Relaxed structures: Fm-3m Co2FeAl(111) on P-3m1 La2O3(01-11)

4 cells of Co2FeAl(111) on 2 of La2O3(01-11), with [10-1] along [2-1-10]; the film is strained by +0.7% and −1.7% in the plane and +0.5% along its normal. The learned potential PET-MAD placed the film on the substrate, for up to three pairs of terminations. DFT then relaxed up to 6 Å on each side of the interface, with the rest of the substrate held and the rest of the film rigid, and the same atoms of each slab alone.

The interface (16 Al, 32 Co, 16 Fe, 28 La and 42 O atoms), relaxed in r2SCAN+rVV10:
134
Lattice="3.9241 0 0 0 13.9259 0 0 0 48" pbc="T T F"
O 1.96 5.966 7.256
O 3.922 12.929 7.256
La 3.919 4.836 7.841
La 1.957 11.799 7.841
O 1.967 2.831 8.266
O 0.005 9.794 8.266
La 3.922 1.047 8.4
La 1.96 8.01 8.4
O 0 6.905 9.046
O 1.962 13.868 9.046
O 0.001 4.345 10.114
O 1.963 11.308 10.114
La 1.962 3.181 10.737
La 3.924 10.145 10.737
O 3.923 1.306 10.946
O 1.961 8.269 10.946
La 0.001 6.434 11.328
La 1.963 13.397 11.328
O 1.964 5.313 11.97
O 0.002 12.276 11.97
O 1.962 2.653 13.064
O 0 9.616 13.064
La 0 1.525 13.731
La 1.962 8.488 13.731
O 0 6.634 13.993
O 1.962 13.597 13.993
La 1.962 4.781 14.254
La 0 11.744 14.254
O 0 3.653 14.921
O 1.962 10.616 14.921
O 0 0.994 16.03
O 1.962 7.957 16.03
La 0 6.83 16.698
La 1.962 13.793 16.698
O 1.962 4.976 16.959
O 0 11.939 16.959
La 0 3.122 17.22
La 1.962 10.085 17.22
O 1.962 1.995 17.887
O 0 8.957 17.887
O 0 6.298 18.996
O 1.962 13.261 18.996
La 1.962 5.171 19.664
La 0 12.134 19.664
O 0 3.317 19.925
O 1.962 10.28 19.925
La 1.962 1.463 20.186
La 0 8.426 20.186
O 0 0.336 20.854
O 1.962 7.299 20.854
O 2.05 4.733 22.047
O 3.836 11.696 22.047
O 1.749 1.634 22.718
La 0.071 3.591 22.744
O 0.212 8.597 22.719
La 1.891 10.553 22.744
La 2.097 6.913 23.096
La 3.789 13.876 23.096
O 0.171 5.79 24.045
O 1.79 12.753 24.044
O 3.405 2.837 24.9
O 2.478 9.8 24.9
La 1.388 1.754 25.953
La 0.571 8.717 25.952
La 3.274 5.006 26.176
La 2.609 11.969 26.176
O 3.32 0.331 26.47
O 2.563 7.294 26.469
O 1.32 3.931 26.728
O 0.638 10.893 26.727
Fe 3.117 0.429 28.441
Fe 2.764 7.392 28.441
Fe 1.125 3.858 28.617
Fe 0.833 10.821 28.617
Co 1.101 1.555 29.252
Co 3.01 5.097 29.315
Co 0.855 8.518 29.251
Co 2.87 12.06 29.316
Al 3.037 2.753 30.043
Al 2.844 9.716 30.043
Al 0.997 6.228 30.09
Al 0.96 13.191 30.09
Co 2.962 0.446 30.871
Co 1.034 3.917 30.933
Co 2.918 7.408 30.871
Co 0.922 10.88 30.933
Fe 1.003 1.601 31.745
Fe 0.953 8.565 31.745
Fe 2.969 5.093 31.764
Fe 2.911 12.056 31.764
Co 2.959 2.773 32.542
Co 2.922 9.736 32.542
Co 0.991 6.259 32.554
Co 0.965 13.222 32.554
Al 2.937 0.467 33.36
Al 0.988 3.942 33.383
Al 2.944 7.43 33.36
Al 0.968 10.905 33.383
Co 0.978 1.634 34.194
Co 2.94 5.116 34.194
Co 0.978 8.597 34.194
Co 2.94 12.079 34.194
Fe 2.94 2.795 35.013
Fe 0.978 6.276 35.013
Fe 2.94 9.758 35.013
Fe 0.978 13.239 35.013
Co 2.94 0.474 35.832
Co 0.978 3.955 35.832
Co 2.94 7.437 35.832
Co 0.978 10.918 35.832
Al 0.978 1.634 36.651
Al 2.94 5.116 36.651
Al 0.978 8.597 36.651
Al 2.94 12.079 36.651
Co 2.94 2.795 37.47
Co 0.978 6.276 37.47
Co 2.94 9.758 37.47
Co 0.978 13.239 37.47
Fe 2.94 0.474 38.288
Fe 0.978 3.955 38.288
Fe 2.94 7.437 38.288
Fe 0.978 10.918 38.288
Co 0.978 1.634 39.107
Co 2.94 5.116 39.107
Co 0.978 8.597 39.107
Co 2.94 12.079 39.107
Al 2.94 2.795 39.926
Al 0.978 6.276 39.926
Al 2.94 9.758 39.926
Al 0.978 13.239 39.926
Co 2.94 0.474 40.745
Co 0.978 3.955 40.745
Co 2.94 7.437 40.745
Co 0.978 10.918 40.745

The strained slab of Fm-3m Co2FeAl(111) alone (16 Al, 32 Co and 16 Fe atoms), relaxed in r2SCAN+rVV10:
64
Lattice="3.9241 0 0 0 13.9259 0 0 0 25.6" pbc="T T F"
Fe 2.939 0.396 6.773
Fe 0.977 3.877 6.773
Fe 2.939 7.359 6.773
Fe 0.977 10.84 6.773
Co 0.977 1.567 7.477
Co 2.939 5.049 7.477
Co 0.977 8.53 7.478
Co 2.939 12.012 7.477
Al 2.939 2.736 8.266
Al 0.977 6.217 8.266
Al 2.939 9.699 8.266
Al 0.977 13.18 8.266
Co 2.939 0.424 9.095
Co 0.977 3.905 9.096
Co 2.939 7.387 9.095
Co 0.977 10.868 9.095
Fe 0.977 1.589 9.957
Fe 2.939 5.071 9.957
Fe 0.977 8.552 9.957
Fe 2.939 12.034 9.957
Co 2.939 2.758 10.738
Co 0.977 6.24 10.738
Co 2.939 9.721 10.738
Co 0.977 13.203 10.738
Al 2.939 0.445 11.576
Al 0.977 3.926 11.576
Al 2.939 7.408 11.576
Al 0.977 10.889 11.576
Co 0.977 1.614 12.391
Co 2.939 5.096 12.391
Co 0.977 8.577 12.391
Co 2.939 12.059 12.391
Fe 2.939 2.775 13.209
Fe 0.977 6.256 13.209
Fe 2.939 9.738 13.209
Fe 0.977 13.219 13.209
Co 2.939 0.454 14.028
Co 0.977 3.935 14.028
Co 2.939 7.417 14.028
Co 0.977 10.898 14.028
Al 0.977 1.614 14.847
Al 2.939 5.096 14.847
Al 0.977 8.577 14.847
Al 2.939 12.059 14.847
Co 2.939 2.775 15.666
Co 0.977 6.256 15.666
Co 2.939 9.738 15.666
Co 0.977 13.219 15.666
Fe 2.939 0.454 16.485
Fe 0.977 3.935 16.485
Fe 2.939 7.417 16.485
Fe 0.977 10.898 16.485
Co 0.977 1.614 17.303
Co 2.939 5.096 17.303
Co 0.977 8.577 17.303
Co 2.939 12.059 17.303
Al 2.939 2.775 18.122
Al 0.977 6.256 18.122
Al 2.939 9.738 18.122
Al 0.977 13.219 18.122
Co 2.939 0.454 18.941
Co 0.977 3.935 18.941
Co 2.939 7.417 18.941
Co 0.977 10.898 18.941

The interface (16 Al, 32 Co, 16 Fe, 28 La and 42 O atoms), relaxed in r2SCAN+rVV10:
134
Lattice="3.9241 0 0 0 13.9259 0 0 0 46.08" pbc="T T F"
O 1.96 5.966 6.543
O 3.922 12.929 6.543
La 3.919 4.836 7.128
La 1.957 11.799 7.128
O 1.967 2.831 7.553
O 0.005 9.794 7.553
La 3.922 1.047 7.687
La 1.96 8.01 7.687
O 0 6.905 8.333
O 1.962 13.868 8.333
O 0.001 4.345 9.401
O 1.963 11.308 9.401
La 1.962 3.181 10.024
La 3.924 10.145 10.024
O 3.923 1.306 10.232
O 1.961 8.269 10.232
La 0.001 6.434 10.614
La 1.963 13.397 10.614
O 1.964 5.313 11.256
O 0.002 12.276 11.256
O 1.962 2.653 12.351
O 0 9.616 12.351
La 0 1.525 13.018
La 1.962 8.488 13.018
O 0 6.634 13.279
O 1.962 13.597 13.279
La 1.962 4.781 13.54
La 0 11.744 13.54
O 0 3.653 14.208
O 1.962 10.616 14.208
O 0 0.994 15.317
O 1.962 7.957 15.317
La 0 6.83 15.984
La 1.962 13.793 15.984
O 1.962 4.976 16.245
O 0 11.939 16.245
La 0 3.122 16.506
La 1.962 10.085 16.506
O 1.962 1.995 17.174
O 0 8.957 17.174
O 0 6.298 18.283
O 1.962 13.261 18.283
La 1.962 5.171 18.95
La 0 12.134 18.95
O 0 3.317 19.211
O 1.962 10.28 19.211
La 1.962 1.463 19.473
La 0 8.426 19.473
O 0 0.336 20.14
O 1.962 7.299 20.14
O 1.829 4.65 21.253
O 0.132 11.613 21.253
La 3.789 3.505 21.943
La 2.096 10.468 21.942
O 1.824 1.701 22.165
O 0.139 8.665 22.166
La 1.779 6.768 22.423
La 0.182 13.731 22.422
O 3.749 5.65 23.1
O 2.137 12.613 23.1
O 3.642 2.983 24.265
O 2.244 9.946 24.265
La 1.642 1.959 25.057
La 0.32 8.922 25.055
O 1.538 6.812 25.235
O 0.424 13.775 25.235
La 3.502 5.203 25.42
La 2.385 12.166 25.42
O 1.596 3.982 26.255
O 0.366 10.944 26.255
Co 1.278 6.867 27.221
Co 0.683 13.829 27.221
Co 2.967 3.086 27.513
Co 2.92 10.049 27.513
Fe 1.063 4.379 28.183
Fe 0.899 11.342 28.183
Fe 2.791 0.882 28.273
Fe 3.095 7.845 28.273
Co 0.903 2.093 28.941
Co 3.03 5.54 28.886
Co 1.059 9.056 28.941
Co 2.857 12.503 28.886
Al 1.058 6.719 29.749
Al 0.904 13.682 29.75
Al 2.917 3.24 29.864
Al 2.969 10.203 29.864
Co 0.982 4.422 30.609
Co 0.981 11.385 30.609
Co 2.889 0.913 30.651
Co 2.997 7.875 30.651
Fe 0.955 2.092 31.439
Fe 2.956 5.575 31.433
Fe 1.008 9.055 31.439
Fe 2.931 12.538 31.433
Co 0.993 6.739 32.236
Co 0.969 13.702 32.236
Co 2.932 3.262 32.268
Co 2.954 10.225 32.268
Al 2.943 0.951 33.077
Al 0.981 4.433 33.077
Al 2.943 7.914 33.077
Al 0.981 11.396 33.077
Co 0.981 2.112 33.895
Co 2.943 5.593 33.895
Co 0.981 9.075 33.895
Co 2.943 12.556 33.895
Fe 2.943 3.272 34.714
Fe 0.981 6.754 34.714
Fe 2.943 10.235 34.714
Fe 0.981 13.716 34.714
Co 2.943 0.951 35.533
Co 0.981 4.433 35.533
Co 2.943 7.914 35.533
Co 0.981 11.396 35.533
Al 0.981 2.112 36.352
Al 2.943 5.593 36.352
Al 0.981 9.075 36.352
Al 2.943 12.556 36.352
Co 2.943 3.272 37.17
Co 0.981 6.754 37.17
Co 2.943 10.235 37.17
Co 0.981 13.716 37.17
Fe 2.943 0.951 37.989
Fe 0.981 4.433 37.989
Fe 2.943 7.914 37.989
Fe 0.981 11.396 37.989
Co 0.981 2.112 38.808
Co 2.943 5.593 38.808
Co 0.981 9.075 38.808
Co 2.943 12.556 38.808
Al 2.943 3.272 39.627
Al 0.981 6.754 39.627
Al 2.943 10.235 39.627
Al 0.981 13.716 39.627

The strained slab of Fm-3m Co2FeAl(111) alone (16 Al, 32 Co and 16 Fe atoms), relaxed in r2SCAN+rVV10:
64
Lattice="3.9241 0 0 0 13.9259 0 0 0 25.6" pbc="T T F"
Co 2.947 3.178 6.722
Co 0.985 6.66 6.722
Co 2.947 10.141 6.722
Co 0.985 13.623 6.722
Fe 2.947 0.869 7.563
Fe 0.985 4.351 7.563
Fe 2.947 7.832 7.563
Fe 0.985 11.313 7.563
Co 0.985 2.037 8.199
Co 2.947 5.518 8.199
Co 0.985 9 8.199
Co 2.947 12.481 8.199
Al 2.947 3.204 9.117
Al 0.985 6.686 9.117
Al 2.947 10.167 9.117
Al 0.985 13.649 9.117
Co 2.947 0.895 9.935
Co 0.985 4.377 9.935
Co 2.947 7.858 9.935
Co 0.985 11.34 9.935
Fe 0.985 2.062 10.75
Fe 2.947 5.543 10.75
Fe 0.985 9.025 10.75
Fe 2.947 12.506 10.75
Co 2.947 3.228 11.557
Co 0.985 6.71 11.557
Co 2.947 10.191 11.557
Co 0.985 13.673 11.557
Al 2.947 0.921 12.391
Al 0.985 4.402 12.391
Al 2.947 7.884 12.391
Al 0.985 11.365 12.391
Co 0.985 2.081 13.209
Co 2.947 5.563 13.209
Co 0.985 9.044 13.209
Co 2.947 12.526 13.209
Fe 2.947 3.242 14.028
Fe 0.985 6.723 14.028
Fe 2.947 10.205 14.028
Fe 0.985 13.686 14.028
Co 2.947 0.921 14.847
Co 0.985 4.402 14.847
Co 2.947 7.884 14.847
Co 0.985 11.365 14.847
Al 0.985 2.081 15.666
Al 2.947 5.563 15.666
Al 0.985 9.044 15.666
Al 2.947 12.526 15.666
Co 2.947 3.242 16.485
Co 0.985 6.723 16.485
Co 2.947 10.205 16.485
Co 0.985 13.686 16.485
Fe 2.947 0.921 17.303
Fe 0.985 4.402 17.303
Fe 2.947 7.884 17.303
Fe 0.985 11.365 17.303
Co 0.985 2.081 18.122
Co 2.947 5.563 18.122
Co 0.985 9.044 18.122
Co 2.947 12.526 18.122
Al 2.947 3.242 18.941
Al 0.985 6.723 18.941
Al 2.947 10.205 18.941
Al 0.985 13.686 18.941

The interface (16 Al, 32 Co, 16 Fe, 28 La and 42 O atoms), relaxed in r2SCAN+rVV10:
134
Lattice="3.9241 0 0 0 13.9259 0 0 0 48" pbc="T T F"
O 1.96 5.966 7.195
O 3.922 12.929 7.195
La 3.919 4.836 7.781
La 1.957 11.799 7.781
O 1.967 2.831 8.205
O 0.005 9.794 8.205
La 3.922 1.047 8.34
La 1.96 8.01 8.34
O 0 6.905 8.986
O 1.962 13.868 8.986
O 0.001 4.345 10.054
O 1.963 11.308 10.054
La 1.962 3.181 10.676
La 3.924 10.145 10.676
O 3.923 1.306 10.885
O 1.961 8.269 10.885
La 0.001 6.434 11.267
La 1.963 13.397 11.267
O 1.964 5.313 11.909
O 0.002 12.276 11.909
O 1.962 2.653 13.003
O 0 9.616 13.003
La 0 1.525 13.671
La 1.962 8.488 13.671
O 0 6.634 13.932
O 1.962 13.597 13.932
La 1.962 4.781 14.193
La 0 11.744 14.193
O 0 3.653 14.861
O 1.962 10.616 14.861
O 0 0.994 15.969
O 1.962 7.957 15.969
La 0 6.83 16.637
La 1.962 13.793 16.637
O 1.962 4.976 16.898
O 0 11.939 16.898
La 0 3.122 17.159
La 1.962 10.085 17.159
O 1.962 1.995 17.827
O 0 8.957 17.827
O 0 6.298 18.936
O 1.962 13.261 18.936
La 1.962 5.171 19.603
La 0 12.134 19.603
O 0 3.317 19.864
O 1.962 10.28 19.864
La 1.962 1.463 20.125
La 0 8.426 20.125
O 0 0.336 20.793
O 1.962 7.299 20.793
O 3.817 11.542 21.889
O 2.024 4.738 22.003
La 1.84 10.452 22.61
La 0.093 3.542 22.724
O 3.811 8.551 22.746
O 2.249 1.792 22.819
La 1.985 6.865 23.052
La 3.776 13.695 23.066
O 1.827 12.542 23.721
O 3.92 5.784 24.072
O 1.613 9.905 24.945
O 0.594 2.974 25.006
O 3.727 13.851 25.481
La 2.576 1.909 25.815
La 3.558 8.927 25.899
La 1.567 12.244 26.031
La 0.772 5.154 26.222
O 1.521 7.433 26.547
O 2.749 4.077 26.811
O 3.518 11.067 26.752
Al 1.379 7.546 28.407
Al 3.325 10.974 28.54
Al 1.168 0.587 28.634
Al 3.035 3.976 28.596
Co 1.125 2.842 29.434
Co 3.255 6.33 29.381
Co 1.325 9.8 29.403
Co 3.154 13.291 29.372
Fe 3.278 8.63 29.948
Fe 1.228 5.18 30.001
Fe 1.234 12.112 30.023
Fe 3.118 1.683 30.058
Co 1.285 7.48 30.905
Co 3.212 10.952 30.946
Co 1.188 0.512 30.994
Co 3.175 4 30.972
Al 1.216 2.83 31.791
Al 3.22 6.312 31.759
Al 1.25 9.777 31.768
Al 3.171 13.255 31.763
Co 3.213 8.619 32.55
Co 3.177 1.649 32.573
Co 1.241 5.144 32.565
Co 1.226 12.095 32.567
Fe 1.245 7.453 33.349
Fe 1.223 0.486 33.387
Fe 3.196 3.975 33.374
Fe 3.195 10.928 33.364
Co 1.234 2.798 34.198
Co 3.196 6.279 34.198
Co 1.234 9.761 34.198
Co 3.196 13.242 34.198
Al 3.196 1.637 35.017
Al 1.234 5.119 35.017
Al 3.196 8.6 35.017
Al 1.234 12.082 35.017
Co 1.234 0.477 35.835
Co 3.196 3.958 35.835
Co 1.234 7.44 35.835
Co 3.196 10.921 35.835
Fe 1.234 2.798 36.654
Fe 3.196 6.279 36.654
Fe 1.234 9.761 36.654
Fe 3.196 13.242 36.654
Co 3.196 1.637 37.473
Co 1.234 5.119 37.473
Co 3.196 8.6 37.473
Co 1.234 12.082 37.473
Al 1.234 0.477 38.292
Al 3.196 3.958 38.292
Al 1.234 7.44 38.292
Al 3.196 10.921 38.292
Co 1.234 2.798 39.111
Co 3.196 6.279 39.111
Co 1.234 9.761 39.111
Co 3.196 13.242 39.111
Fe 3.196 1.637 39.929
Fe 1.234 5.119 39.929
Fe 3.196 8.6 39.929
Fe 1.234 12.082 39.929
Co 1.234 0.477 40.748
Co 3.196 3.958 40.748
Co 1.234 7.44 40.748
Co 3.196 10.921 40.748

The strained slab of Fm-3m Co2FeAl(111) alone (16 Al, 32 Co and 16 Fe atoms), relaxed in r2SCAN+rVV10:
64
Lattice="3.9241 0 0 0 13.9259 0 0 0 25.6" pbc="T T F"
Al 1.252 0.617 6.752
Al 3.214 4.098 6.752
Al 1.252 7.58 6.752
Al 3.214 11.061 6.752
Co 1.252 2.917 7.572
Co 3.214 6.398 7.572
Co 1.252 9.88 7.572
Co 3.214 13.361 7.572
Fe 3.214 1.748 8.208
Fe 1.252 5.229 8.208
Fe 3.214 8.71 8.208
Fe 1.252 12.192 8.208
Co 1.252 0.584 9.149
Co 3.214 4.065 9.149
Co 1.252 7.547 9.149
Co 3.214 11.028 9.149
Al 1.252 2.891 9.956
Al 3.214 6.373 9.956
Al 1.252 9.854 9.956
Al 3.214 13.336 9.956
Co 3.214 1.723 10.756
Co 1.252 5.204 10.756
Co 3.214 8.686 10.756
Co 1.252 12.167 10.756
Fe 1.252 0.559 11.565
Fe 3.214 4.041 11.565
Fe 1.252 7.522 11.565
Fe 3.214 11.004 11.565
Co 1.252 2.871 12.391
Co 3.214 6.353 12.391
Co 1.252 9.834 12.391
Co 3.214 13.316 12.391
Al 3.214 1.711 13.209
Al 1.252 5.192 13.209
Al 3.214 8.674 13.209
Al 1.252 12.155 13.209
Co 1.252 0.55 14.028
Co 3.214 4.032 14.028
Co 1.252 7.513 14.028
Co 3.214 10.995 14.028
Fe 1.252 2.871 14.847
Fe 3.214 6.353 14.847
Fe 1.252 9.834 14.847
Fe 3.214 13.316 14.847
Co 3.214 1.711 15.666
Co 1.252 5.192 15.666
Co 3.214 8.674 15.666
Co 1.252 12.155 15.666
Al 1.252 0.55 16.485
Al 3.214 4.032 16.485
Al 1.252 7.513 16.485
Al 3.214 10.995 16.485
Co 1.252 2.871 17.303
Co 3.214 6.353 17.303
Co 1.252 9.834 17.303
Co 3.214 13.316 17.303
Fe 3.214 1.711 18.122
Fe 1.252 5.192 18.122
Fe 3.214 8.674 18.122
Fe 1.252 12.155 18.122
Co 1.252 0.55 18.941
Co 3.214 4.032 18.941
Co 1.252 7.513 18.941
Co 3.214 10.995 18.941
